Relaxed structures from a DFT study of interstitial Cu in SiO2 (P3221)

They can include metastable forms and reference structures, such as a clean host or a free molecule. Learned potentials proposed many of the starting structures, and made any amorphous part.

A periodic cell (CuO96Si48, charge +2, net moment 1 μB), relaxed in HSE06:
145
Lattice="-12.4556 4.3147 0 -2.4911 -12.9442 0 7.4733 4.3147 10.9336" pbc="T T T"
Si -6.197 -10.686 0.021
Si -6.152 -2.071 0.022
Si -1.186 -2.056 0.001
Si -8.63 2.249 0.031
Si -8.623 -6.433 0.081
Si -3.693 -6.352 0.075
O -12.19 -6.068 0.645
O -9.71 -1.882 0.633
O -4.762 -10.359 0.681
O -2.231 -6.084 0.682
O -4.727 -1.812 0.72
O -12.199 2.523 0.664
O -7.209 2.51 0.735
O -7.224 -6.203 0.822
O -2.286 -10.997 0.997
O -9.745 -6.886 1.135
O -12.224 -2.556 1.059
O -7.222 -2.555 1.132
O -2.229 -2.52 1.138
O -9.711 1.824 1.146
O -4.713 -6.787 1.235
O -4.723 1.786 1.176
Si -3.693 -10.827 1.785
Si -11.171 -6.574 1.813
Si -1.175 -6.577 1.8
Si -8.656 -2.286 1.805
Si -3.654 -2.252 1.836
Si -11.158 2.06 1.807
Si -6.151 2.062 1.864
Si -6.139 -6.568 1.959
O -1.672 -7.953 2.464
O -11.732 -7.927 2.468
O -9.161 -3.626 2.535
O -11.626 0.675 2.485
O -1.671 0.738 2.471
O -4.135 -3.608 2.559
O -6.639 0.711 2.596
O -6.558 -7.926 2.719
O -3.535 -9.725 2.942
O -11.038 -5.421 2.924
O -1.025 -5.441 2.923
O -8.532 -1.101 2.896
O -3.521 -1.085 2.945
O 1.361 -1.1 2.932
O -6.042 -5.352 3.021
O -6.017 3.243 2.954
Si -2.585 -8.614 3.62
Si -10.111 -4.314 3.645
Si -0.101 -4.319 3.612
Si -7.63 0.002 3.643
Si -2.571 0.03 3.606
Si -10.154 4.332 3.608
Si -7.599 -8.63 3.732
Si -5.041 -4.287 3.7
O -3.522 -7.505 4.308
O -11.063 -3.208 4.325
O -1.046 -3.197 4.285
O -8.605 1.089 4.327
O 1.387 1.131 4.317
O -8.559 -7.525 4.395
O -3.524 1.088 4.381
O -5.875 -3.142 4.485
O -1.641 -9.282 4.742
O -1.602 -0.648 4.707
O -9.211 3.635 4.718
O -9.186 -4.997 4.776
O -4.104 -4.992 4.798
O 0.807 -4.993 4.76
O -6.73 -0.674 4.822
O -4.29 3.559 4.917
Si 1.272 -6.372 5.448
Si -1.159 -2.035 5.382
Si -8.746 2.269 5.407
Si 1.307 2.286 5.439
Si -3.657 -6.39 5.461
Si -8.684 -6.349 5.493
Si -6.224 -2.01 5.546
Si -3.71 2.197 5.524
O -9.742 -1.802 6.133
O -7.287 2.546 6.076
O -7.245 -6.074 6.169
O -2.251 -6.146 6.194
O 0.211 -1.82 6.182
O 2.731 2.497 6.155
O -2.342 2.455 6.309
O -2.317 -2.477 6.445
O -4.759 -6.877 6.533
O -4.895 -1.597 6.479
O 0.221 1.839 6.546
O 0.243 -6.829 6.599
O -7.28 -2.52 6.643
O 2.72 -2.499 6.593
O -4.82 1.64 6.644
O -7.233 6.132 6.634
Si -6.257 2.178 7.21
Si -6.164 -6.578 7.251
Si -1.179 -6.582 7.311
Si -8.74 -2.282 7.285
Si -3.642 -2.312 7.275
Si 1.286 -2.262 7.3
Si -1.152 2.072 7.326
Si 3.775 2.052 7.301
O -1.642 -7.939 8.04
O 3.242 -7.938 8.009
O -4.099 -3.64 8.004
O 0.835 -3.63 8.013
O 3.303 0.672 7.992
O -6.726 0.759 7.992
O -4.176 5.013 7.967
O -1.539 0.672 8.064
Cu -5.086 -0.145 8.223
O -6.081 3.271 8.343
O -5.982 -5.435 8.377
O -1.075 -5.394 8.4
O 3.84 -5.401 8.392
O -3.462 -1.086 8.424
O 1.4 -1.096 8.406
O -1.032 3.213 8.444
O 3.866 3.202 8.43
Si 2.319 -8.648 9.133
Si -5.05 -4.368 9.113
Si -0.124 -4.316 9.117
Si -7.712 -0.014 9.125
Si 2.36 -0.008 9.108
Si -5.103 4.339 9.087
Si -2.428 0.005 9.196
Si -0.088 4.316 9.154
O -5.988 -3.244 9.79
O -1.045 -3.182 9.811
O -3.574 1.02 9.755
O 1.44 1.095 9.828
O -6.037 5.399 9.833
O 1.405 -7.537 9.851
O -6.457 -0.725 9.925
O -1.044 5.404 9.853
O 3.909 -3.281 9.952
O -4.166 3.549 10.136
O -4.111 -5.017 10.234
O 3.289 -0.741 10.209
O 5.782 3.608 10.22
O 0.773 -5.014 10.254
O -1.606 -0.706 10.34
O 0.831 3.615 10.274
Si -6.119 -2.066 10.87
Si -3.679 2.228 10.899

A periodic cell (CuO96Si48, charge +1), relaxed in HSE06:
145
Lattice="-12.4556 4.3147 0 -2.4911 -12.9442 0 7.4733 4.3147 10.9336" pbc="T T T"
Si -1.176 -2.08 0.037
Si -11.132 -2.05 0.012
Si -6.157 -2.025 0.023
Si -8.676 2.252 0.028
O -12.212 -6.084 0.641
O -4.723 -10.395 0.687
O -2.251 -6.156 0.684
O -7.249 -6.121 0.7
O -9.712 -1.789 0.726
O -4.716 -1.774 0.694
O -7.231 2.509 0.691
O -12.212 2.493 0.753
O -9.74 -6.921 1.018
O -2.242 -11.134 1.112
O -4.756 -6.845 1.103
O -12.204 -2.525 1.121
O -4.729 1.84 1.099
O -7.207 -2.466 1.165
O -2.241 -2.55 1.151
O -9.711 1.819 1.188
Si -11.145 -6.601 1.733
Si -3.67 -10.876 1.814
Si -6.176 -6.577 1.814
Si -1.182 -6.593 1.809
Si -3.675 -2.261 1.825
Si -8.643 -2.221 1.848
Si -6.154 2.075 1.807
Si -11.146 2.052 1.875
O -11.699 -7.94 2.434
O -1.656 -7.95 2.53
O -6.658 -7.939 2.525
O -4.17 -3.627 2.515
O -6.617 0.706 2.53
O -1.687 0.702 2.5
O -9.109 -3.586 2.562
O 0.856 -3.634 2.597
O -3.537 -9.737 2.946
O -10.938 -5.469 2.86
O -6.047 -5.416 2.925
O -1.058 -5.424 2.922
O -3.56 -1.099 2.936
O -6.045 3.218 2.938
O 1.421 -1.11 3.004
O -8.539 -1.045 2.962
Si -7.585 -8.633 3.644
Si -2.61 -8.622 3.644
Si -10.042 -4.371 3.606
Si -5.11 -4.314 3.629
Si -7.555 0.033 3.643
Si -2.611 0.004 3.622
Si -10.102 4.367 3.609
Si -0.117 -4.353 3.658
O -3.557 -7.507 4.317
O -11.061 -3.337 4.32
O -6.041 -3.19 4.313
O 1.436 1.153 4.332
O -8.534 -7.547 4.36
O -1.021 -3.266 4.418
O -3.537 1.096 4.356
O -8.471 1.17 4.38
O -1.664 -0.714 4.711
O -9.095 3.739 4.718
O -1.687 -9.288 4.789
O 0.818 -5.119 4.763
O -9.126 -5.027 4.754
O -4.194 -4.999 4.766
O -6.677 -0.681 4.791
O -4.159 3.614 4.756
Si 1.214 -6.537 5.436
Si -8.588 2.408 5.424
Si -8.656 -6.39 5.474
Si -3.699 -6.37 5.45
Si -6.17 -2.064 5.452
Si -1.208 -2.053 5.464
Si -3.674 2.255 5.467
Si 1.295 2.286 5.475
O -7.236 -6.126 6.178
O -2.27 -6.105 6.152
Cu 2.716 -4.315 6.196
O -9.79 -1.925 6.189
O -4.771 -1.805 6.192
O 0.207 -1.732 6.178
O -2.261 2.523 6.187
O 2.721 2.535 6.185
O -7.221 2.634 6.21
O -7.258 -2.57 6.541
O 2.71 -2.407 6.511
O 0.174 -6.963 6.565
O -4.746 -6.855 6.575
O -2.271 -2.497 6.585
O -4.759 1.791 6.573
O 0.233 1.799 6.586
O -7.244 6.118 6.589
Si -6.164 -6.592 7.29
Si -1.229 -6.586 7.279
Si -8.638 -2.361 7.311
Si -3.691 -2.254 7.306
Si 1.266 -2.153 7.293
Si -6.158 2.078 7.305
Si -1.191 2.052 7.297
Si 3.791 2.065 7.295
O 0.895 -3.583 7.947
O -6.721 0.704 7.937
O -1.744 -7.9 8.034
O -9.112 -3.698 8.029
O -4.153 -3.623 8.014
O -1.671 0.675 7.982
O 3.31 0.698 8
O -4.161 4.992 8
O -0.988 -5.386 8.325
O 3.905 -5.431 8.341
O -6.027 -5.431 8.4
O -3.565 -1.091 8.414
O 1.429 -1.046 8.422
O -1.064 3.19 8.434
O 3.92 3.203 8.432
O -6.005 3.182 8.462
Si -5.098 -4.33 9.115
Si -0.065 -4.298 9.06
Si -7.611 -0.007 9.08
Si -2.61 0.005 9.11
Si 2.39 0.036 9.143
Si -5.075 4.313 9.14
Si -0.158 4.311 9.147
Si 2.377 -8.666 9.156
O -0.995 -3.177 9.731
O 1.463 -7.519 9.813
O -6.058 -3.233 9.804
O 3.896 -3.232 9.789
O -3.528 1.124 9.814
O -6.021 5.414 9.836
O 1.444 1.12 9.852
O -1.115 5.385 9.868
O -4.176 -5.021 10.243
O 0.862 -4.996 10.172
O -6.674 -0.714 10.172
O -1.676 -0.691 10.226
O 3.322 -0.703 10.225
O 0.817 3.642 10.244
O -4.135 3.643 10.263
O 5.795 3.602 10.281
Si 1.329 -6.349 10.917
Si -6.174 -2.061 10.905
Si -1.178 -2.069 10.891
Si 3.79 -2.078 10.923

A periodic cell (CuO96Si48, charge +1), relaxed in HSE06:
145
Lattice="-12.4556 4.3147 0 -2.4911 -12.9442 0 7.4733 4.3147 10.9336" pbc="T T T"
Si -11.129 -2.02 0.04
Si -1.187 -2.038 0.005
Si -8.708 2.223 0.056
O -2.26 -6.165 0.638
O -4.713 -10.411 0.673
O -12.229 -6.069 0.651
O -7.257 -6.125 0.72
O -4.74 -1.795 0.686
O -12.225 2.537 0.735
O -7.272 2.495 0.732
O -9.726 -1.745 0.789
O -9.757 -6.906 1.012
O -2.24 -11.145 1.127
O -4.755 -6.841 1.096
O -12.215 -2.491 1.14
O -7.223 -2.509 1.137
O -2.248 -2.503 1.126
O -4.729 1.882 1.072
O -9.752 1.746 1.199
Si -11.157 -6.587 1.738
Si -3.675 -10.889 1.812
Si -6.169 -6.576 1.819
Si -1.221 -6.611 1.781
Si -3.682 -2.251 1.814
Si -6.137 2.107 1.8
Si -8.628 -2.229 1.859
Si -11.186 2.059 1.86
O -11.699 -7.929 2.448
O -1.679 -7.973 2.497
O -6.63 -7.936 2.546
O -4.151 -3.623 2.513
O -6.53 0.719 2.533
O -1.687 0.689 2.504
O -9.118 -3.564 2.6
O 0.737 -3.615 2.587
O -3.561 -9.747 2.945
O -10.949 -5.45 2.86
O -6.035 -5.407 2.921
O -1.17 -5.439 2.907
O -3.57 -1.094 2.932
O -6.04 3.246 2.932
O 1.44 -1.133 3.004
O -8.438 -1.047 2.973
Si -2.612 -8.646 3.633
Si -10.072 -4.353 3.63
Si -5.09 -4.315 3.626
Si -0.268 -4.344 3.625
Si -7.415 0.01 3.645
Si -2.614 0 3.629
Si -10.071 4.336 3.622
Si -7.576 -8.619 3.656
O -3.529 -7.524 4.332
O -11.097 -3.309 4.324
O -6.018 -3.201 4.33
O -8.521 -7.522 4.357
O -1.146 -3.279 4.423
O -8.397 1.121 4.398
O -3.537 1.097 4.358
O 1.461 1.09 4.38
Cu -10.072 0.189 4.559
O -1.669 -9.331 4.749
O 0.739 -5.11 4.711
O -1.672 -0.718 4.727
O -9.04 3.67 4.685
O -9.164 -5.016 4.778
O -4.169 -5.01 4.75
O -6.53 -0.672 4.783
O -4.172 3.611 4.775
Si 1.21 -6.517 5.463
Si -8.662 -6.378 5.482
Si -3.691 -6.377 5.451
Si -6.138 -2.082 5.478
Si -1.208 -2.053 5.485
Si -3.659 2.256 5.474
Si 1.31 2.265 5.478
Si -8.557 2.377 5.483
O -9.819 -1.844 6.134
O 0.264 -1.811 6.104
O -7.244 -6.105 6.186
O -2.279 -6.09 6.175
O -4.75 -1.871 6.247
O -2.231 2.527 6.163
O 2.735 2.546 6.175
O -7.157 2.611 6.201
O -7.298 -2.513 6.507
O 2.764 -2.445 6.52
O -4.757 -6.855 6.56
O 0.154 -6.928 6.576
O -4.709 1.784 6.609
O 0.249 1.807 6.603
O -7.24 6.1 6.595
O -2.227 -2.46 6.659
Si -8.7 -2.27 7.249
Si 1.321 -2.226 7.248
Si -6.164 -6.573 7.288
Si -1.244 -6.575 7.307
Si -6.117 2.069 7.327
Si -1.185 2.055 7.295
Si 3.793 2.065 7.293
Si -3.661 -2.259 7.369
O 0.876 -3.624 7.909
O -1.753 -7.906 8.036
O 3.295 -7.941 7.971
O -6.679 0.705 7.967
O -1.681 0.683 7.98
O 3.294 0.697 7.982
O -4.15 5.014 8.011
O -4.084 -3.631 8.096
O 3.886 -5.391 8.318
O -6.01 -5.406 8.387
O -1.013 -5.397 8.376
O 1.428 -1.087 8.373
O -1.08 3.192 8.434
O 3.927 3.209 8.421
O -3.574 -1.071 8.456
O -5.983 3.191 8.47
Si 2.376 -8.627 9.11
Si -5.094 -4.326 9.146
Si -0.059 -4.29 9.052
Si -7.63 0.001 9.068
Si -2.6 0.023 9.13
Si 2.362 0.01 9.102
Si -5.066 4.33 9.146
Si -0.167 4.306 9.148
O -0.986 -3.169 9.735
O 1.445 -7.51 9.798
O -6.057 -3.217 9.806
O 3.872 -3.217 9.76
O 1.418 1.102 9.815
O -6.021 5.431 9.831
O -3.497 1.151 9.852
O -1.12 5.379 9.876
O 0.886 -4.968 10.165
O -6.718 -0.709 10.189
O -1.656 -0.676 10.235
O 3.292 -0.698 10.21
O 0.802 3.624 10.243
O 5.813 3.639 10.226
O -4.233 -5.044 10.305
O -4.128 3.67 10.281
Si 1.34 -6.331 10.893
Si -1.177 -2.064 10.894
Si 3.768 -2.075 10.895
Si -6.19 -2.05 10.91
Si 1.303 2.26 10.931

A periodic cell (CuO96Si48, charge -1), relaxed in HSE06:
145
Lattice="-12.4556 4.3147 0 -2.4911 -12.9442 0 7.4733 4.3147 10.9336" pbc="T T T"
Si -13.619 -6.398 0.005
Si -3.657 -6.379 0.012
Si -6.21 -2.044 0.011
Si -8.694 2.221 0.03
Si -1.192 -2.11 0.054
O -7.297 -6.263 0.501
O -4.695 -10.434 0.719
O -12.209 -6.084 0.703
O -9.747 -1.795 0.683
O -4.813 -1.723 0.743
O -7.243 2.46 0.682
O -2.287 -6.081 0.815
O -12.249 2.398 0.818
O -2.22 -11.193 1.129
O -4.781 -6.866 1.053
O -7.281 -2.561 1.095
O -12.247 -2.514 1.08
O -2.33 -2.495 1.122
O -4.728 1.91 1.09
O -9.732 1.851 1.193
O -9.708 -6.648 1.314
Si -6.254 -6.592 1.664
Si -3.639 -10.917 1.834
Si -8.694 -2.258 1.818
Si -3.744 -2.229 1.835
Si -6.154 2.08 1.814
Si -1.163 -6.564 1.878
Si -11.179 -6.462 1.899
Si -11.149 2.031 1.933
O -6.656 -7.939 2.464
O -4.239 -3.596 2.517
O -1.663 0.667 2.528
O -1.645 -7.947 2.553
O -11.687 -7.847 2.575
O -9.224 -3.571 2.56
O -6.575 0.713 2.555
O -6.159 -5.376 2.739
O 0.931 -3.648 2.692
O -3.501 -9.765 2.948
O -8.49 -1.045 2.86
O -6.069 3.252 2.916
O -0.944 -5.445 3.016
O -11.182 -5.29 3.003
O -3.584 -1.081 2.953
O 1.418 -1.07 2.986
Si -5.237 -4.337 3.547
Si -7.586 -8.598 3.593
Si -7.55 -0.004 3.635
Si -2.617 -0.001 3.646
Si -2.58 -8.651 3.658
Si -10.198 -4.199 3.699
Si -10.084 4.343 3.681
Si -0.025 -4.362 3.793
O -3.547 -7.561 4.336
O -8.489 -7.481 4.307
O -6.154 -3.249 4.304
O -8.486 1.102 4.342
O -3.537 1.125 4.334
O -1.033 -3.235 4.385
O -11.094 -3.094 4.394
O 1.419 1.074 4.446
O -4.348 -5.092 4.659
O -9.244 -4.991 4.746
O -9.103 3.625 4.744
O -4.153 3.643 4.703
O -1.688 -9.348 4.798
O -6.642 -0.727 4.757
O -1.701 -0.711 4.761
O 0.852 -4.963 4.989
Si -3.821 -6.404 5.415
Si -8.702 -6.333 5.414
Si -6.152 -2.103 5.446
Si -3.662 2.297 5.433
Si -1.168 -2.054 5.471
Si -8.638 2.257 5.454
Si 1.294 2.257 5.531
Si 1.331 -6.369 5.739
O -9.424 -2.129 5.84
O -4.652 -1.895 6.022
O 0.266 -1.719 6.12
O -2.235 2.544 6.137
O -7.317 -6.018 6.178
O -2.499 -6.02 6.24
O -7.221 2.504 6.176
O 2.71 2.517 6.24
O -0.114 -7.102 6.254
O -4.901 -6.933 6.486
O -7.252 6.051 6.508
O -2.195 -2.507 6.633
O 2.734 -2.496 6.564
O -4.716 1.858 6.568
O -7.062 -2.517 6.703
O 0.226 1.816 6.656
Si -1.332 -6.647 7.158
Si -8.595 -2.259 7.214
Si -3.666 -2.26 7.244
Si -6.258 -6.561 7.258
Si 1.32 -2.148 7.259
Si -1.23 2.039 7.298
Si -6.141 2.06 7.284
Si 3.843 2.066 7.288
O 1.501 -5.804 7.414
O -1.736 0.663 7.95
O -1.872 -7.903 8.01
O -4.134 -3.625 7.982
O -6.545 0.68 7.994
O -4.28 5.048 7.986
O -9.018 -3.561 8.085
O 0.754 -3.389 8.09
O 3.42 0.731 8.067
O -0.932 -5.433 8.227
O 3.969 -5.327 8.262
O -3.637 -1.075 8.333
O 1.479 -0.956 8.316
O -6.01 -5.426 8.375
Si 0.65 -4.949 8.425
O -6.064 3.199 8.42
O 4.063 3.24 8.36
O -1.16 3.165 8.453
Si 2.504 -8.648 9.13
Si -5.077 -4.332 9.088
Si -7.538 -0.005 9.066
Si -2.655 -0.032 9.092
Si 2.428 0.043 9.127
Si -5.134 4.3 9.126
Si -0.233 4.284 9.14
Cu -1.682 -3.943 9.488
O -5.994 -3.264 9.849
O 4.035 -3.19 9.808
O -3.58 1.096 9.786
O 1.484 1.137 9.828
O 1.501 -7.695 9.948
O -6.082 5.341 9.897
O -1.187 5.335 9.895
O 1.019 -5.153 9.987
O -4.114 -5.059 10.171
O -6.672 -0.761 10.195
O -1.744 -0.735 10.198
O 3.325 -0.703 10.236
O -4.145 3.618 10.195
O 0.759 3.62 10.221
O 5.941 3.57 10.216
Si -1.355 -2.221 10.844
Si 1.382 -6.42 10.916
Si -3.69 2.245 10.908

A periodic cell (CuO96Si48, charge +2, net moment 1 μB), relaxed in DD-r2SCAN (41.7% exact exchange):
145
Lattice="-12.2604 4.2471 0 -2.4521 -12.7414 0 7.3562 4.2471 10.7833" pbc="T T T"
Si -6.087 -10.496 0.008
Si -6.041 -2.014 0.01
Si -8.478 2.238 0.02
Si -8.468 -6.319 0.075
Si -3.62 -6.224 0.064
O -4.639 -10.194 0.616
O -11.949 -5.975 0.588
O -2.144 -5.987 0.614
O -9.513 -1.857 0.577
O -11.957 2.489 0.603
O -4.603 -1.786 0.661
O -7.042 2.467 0.674
O -7.054 -6.121 0.766
O -2.201 -10.826 1.018
O -11.984 -2.531 1.066
O -7.061 -2.516 1.141
O -2.141 -2.48 1.146
O -9.544 -6.792 1.15
O -9.509 1.797 1.159
O -4.596 1.755 1.188
O -4.58 -6.678 1.252
Si -3.625 -10.675 1.75
Si -10.983 -6.499 1.775
Si -1.142 -6.498 1.757
Si -8.507 -2.277 1.768
Si -3.578 -2.243 1.799
Si -10.97 2.007 1.767
Si -6.038 2.003 1.828
Si -6.019 -6.494 1.929
O -1.675 -7.868 2.374
O -11.575 -7.846 2.384
O -11.461 0.621 2.394
O -1.673 0.692 2.392
O -9.037 -3.617 2.451
O -4.085 -3.599 2.475
O -6.555 0.653 2.511
O -6.463 -7.852 2.644
O -3.512 -9.605 2.927
O -10.89 -5.38 2.91
O -1.032 -5.396 2.902
O -8.425 -1.128 2.883
O -3.485 -1.113 2.933
O 1.306 -1.121 2.914
O -5.948 3.148 2.941
O -5.966 -5.31 3.01
Si -0.121 -4.252 3.543
Si -2.558 0.029 3.548
Si -10.032 4.267 3.543
Si -2.575 -8.472 3.554
Si -9.977 -4.252 3.583
Si -4.983 -4.218 3.639
Si -7.539 0 3.583
Si -7.502 -8.502 3.675
O -3.494 -7.338 4.196
O -10.914 -3.123 4.217
O -1.046 -3.106 4.168
O -8.501 1.111 4.215
O 1.332 1.163 4.2
O -8.442 -7.37 4.288
O -3.505 1.1 4.281
O -5.806 -3.046 4.366
O -1.64 -9.087 4.698
O -9.062 -4.88 4.736
O 0.774 -4.877 4.712
O -1.596 -0.596 4.668
O -9.109 3.62 4.68
O -4.06 -4.865 4.768
O -6.651 -0.619 4.787
O -4.246 3.534 4.882
Si -1.12 -1.982 5.291
Si -8.603 2.258 5.317
Si 1.301 2.28 5.347
Si -3.582 -6.263 5.376
Si 1.267 -6.251 5.359
Si -8.532 -6.228 5.408
Si -3.649 2.174 5.446
Si -6.113 -1.954 5.463
O -7.132 2.524 5.927
O -7.083 -5.979 6.041
O -9.541 -1.773 5.995
O 0.267 -1.791 6.041
O 2.739 2.462 6.012
O -2.16 -6.047 6.054
O -2.265 2.405 6.183
O -2.225 -2.451 6.377
O -4.777 -1.561 6.363
O -4.631 -6.771 6.473
O 0.292 -6.723 6.535
O 2.731 -2.465 6.533
O 0.272 1.816 6.483
O -7.122 -2.481 6.578
O -4.719 1.608 6.58
O -7.074 6.033 6.567
Si -6.051 -6.503 7.143
Si -6.168 2.132 7.093
Si -1.144 -6.504 7.198
Si -8.594 -2.269 7.171
Si -3.56 -2.302 7.169
Si 1.283 -2.25 7.189
Si -1.114 2.011 7.221
Si 3.728 1.998 7.184
O 3.165 -7.857 7.846
O -4.055 -3.63 7.845
O 3.225 0.622 7.829
O -6.66 0.72 7.828
O -4.131 4.885 7.805
O -1.64 -7.861 7.877
O 0.798 -3.616 7.855
O -1.515 0.609 7.914
Cu -5.012 -0.157 8.099
O -6.027 3.189 8.249
O -5.911 -5.4 8.297
O -1.082 -5.354 8.313
O 3.75 -5.356 8.299
O -3.407 -1.117 8.338
O 1.358 -1.122 8.319
O 3.777 3.112 8.334
O -1.038 3.117 8.362
Si -5.052 4.268 8.947
Si 2.252 -8.511 8.993
Si -4.994 -4.303 8.979
Si -0.149 -4.249 8.982
Si -7.625 -0.006 8.982
Si 2.297 -0.004 8.972
Si -0.111 4.248 9.019
Si -2.391 -0.011 9.066
O -5.916 -3.154 9.603
O -1.055 -3.092 9.628
O -3.53 1.021 9.575
O 1.388 1.124 9.639
O -5.962 5.36 9.646
O 1.352 -7.376 9.662
O -1.052 5.361 9.668
O 3.81 -3.185 9.768
O -6.371 -0.672 9.798
O -4.126 3.518 10.016
O -4.064 -4.893 10.123
O 0.735 -4.891 10.145
O 3.214 -0.675 10.104
O 5.666 3.597 10.105
O -1.585 -0.656 10.242
O 0.799 3.606 10.164
Si -6.011 -2.009 10.707
Si -3.605 2.2 10.732
Si 6.205 2.251 10.771

A periodic cell (CuO96Si48, charge +1), relaxed in DD-r2SCAN (41.7% exact exchange):
145
Lattice="-12.2604 4.2471 0 -2.4521 -12.7414 0 7.3562 4.2471 10.7833" pbc="T T T"
Si -10.941 -1.97 0.043
Si -6.066 -2.004 0.004
Si -1.152 -1.986 0.012
Si -8.561 2.212 0.064
O -4.585 -10.239 0.628
O -2.179 -6.079 0.585
O -11.992 -5.978 0.607
O -4.62 -1.768 0.638
O -7.091 -6.026 0.67
O -9.525 -1.719 0.743
O -11.986 2.485 0.707
O -7.109 2.465 0.679
O -9.554 -6.806 1.036
O -4.632 -6.746 1.121
O -2.169 -2.465 1.149
O -4.6 1.861 1.1
O -2.158 -10.977 1.151
O -11.979 -2.461 1.163
O -7.061 -2.466 1.174
O -9.547 1.722 1.235
Si -10.969 -6.514 1.715
Si -3.604 -10.741 1.79
Si -6.06 -6.502 1.796
Si -1.191 -6.533 1.752
Si -8.482 -2.21 1.847
Si -3.615 -2.24 1.789
Si -6.025 2.049 1.774
Si -10.993 1.999 1.853
O -11.539 -7.853 2.379
O -1.675 -7.89 2.433
O -4.111 -3.611 2.441
O -1.689 0.638 2.432
O -6.447 0.652 2.438
O -6.561 -7.861 2.469
O 0.729 -3.604 2.549
O -9.001 -3.546 2.537
O -3.527 -9.638 2.947
O -10.803 -5.415 2.864
O -5.962 -5.373 2.925
O -1.185 -5.386 2.884
O -3.543 -1.118 2.93
O -5.974 3.138 2.942
O 1.395 -1.152 3.014
O -8.342 -1.057 2.98
Si -7.488 -8.49 3.609
Si -2.599 -8.509 3.589
Si -9.943 -4.292 3.588
Si -5.036 -4.251 3.578
Si -0.297 -4.286 3.583
Si -7.318 0.018 3.59
Si -2.606 0.001 3.579
Si -9.94 4.274 3.578
O -3.509 -7.368 4.236
O -10.96 -3.234 4.239
O -5.95 -3.114 4.232
O -8.419 -7.37 4.261
O -1.161 -3.184 4.319
O -3.516 1.124 4.258
O 1.409 1.124 4.283
O -8.26 1.163 4.295
Cu -9.938 0.226 4.559
O -1.669 -9.134 4.733
O 0.668 -5.015 4.701
O -4.123 -4.889 4.727
O -1.677 -0.66 4.705
O -6.443 -0.62 4.746
O -8.92 3.67 4.669
O -9.043 -4.901 4.756
O -4.127 3.6 4.752
Si 1.184 -6.409 5.398
Si -8.515 -6.261 5.41
Si -3.619 -6.255 5.379
Si -6.03 -2.027 5.398
Si -1.184 -1.999 5.41
Si -3.593 2.243 5.4
Si 1.3 2.258 5.411
Si -8.399 2.371 5.406
O -2.185 -6.002 6.046
O -9.633 -1.807 6.009
O 0.296 -1.783 5.983
O -2.152 2.483 6.044
O -7.081 -6.019 6.063
O -4.628 -1.842 6.121
O 2.738 2.509 6.061
O -7.004 2.587 6.107
O 2.754 -2.425 6.439
O -4.627 -6.744 6.519
O -7.145 -2.473 6.451
O -7.08 5.999 6.548
O 0.202 -6.847 6.55
O -2.148 -2.432 6.604
O -4.592 1.753 6.556
O 0.29 1.781 6.558
Si -8.561 -2.256 7.143
Si 1.311 -2.217 7.142
Si -6.054 -6.5 7.193
Si -1.217 -6.504 7.215
Si -6.008 2.014 7.238
Si -1.158 1.996 7.2
Si 3.746 2.01 7.201
Si -3.592 -2.253 7.268
O 3.214 -7.86 7.819
O 0.837 -3.613 7.756
O -1.677 0.625 7.836
O 3.218 0.645 7.841
O -6.596 0.651 7.824
O -1.77 -7.828 7.892
O -4.049 -3.624 7.947
O -4.104 4.883 7.866
O 3.794 -5.348 8.24
O -5.952 -5.37 8.319
O -1.029 -5.353 8.304
O 1.388 -1.117 8.289
O -3.541 -1.1 8.378
O -5.908 3.094 8.406
O -1.104 3.095 8.364
O 3.842 3.115 8.353
Si -0.085 -4.224 8.924
Si -7.539 -0.003 8.944
Si 2.317 -8.493 8.989
Si -5.046 -4.263 9.025
Si -2.588 0.019 9.006
Si 2.295 0.007 8.982
Si -0.206 4.232 9.032
Si -5.008 4.259 9.029
O 1.405 -7.353 9.634
O -5.991 -3.129 9.634
O -0.993 -3.079 9.561
O 3.78 -3.131 9.586
O 1.362 1.115 9.653
O -3.47 1.17 9.678
O -1.141 5.331 9.717
O -5.946 5.385 9.664
O 0.854 -4.846 10.057
O -6.639 -0.659 10.09
O 3.215 -0.651 10.112
O -1.654 -0.626 10.136
O 0.757 3.601 10.142
O 5.711 3.623 10.123
O -4.193 -4.925 10.207
O -4.082 3.653 10.186
Si 1.338 -6.203 10.744
Si -1.144 -2.012 10.744
Si 3.719 -2.027 10.745
Si -6.083 -1.998 10.763
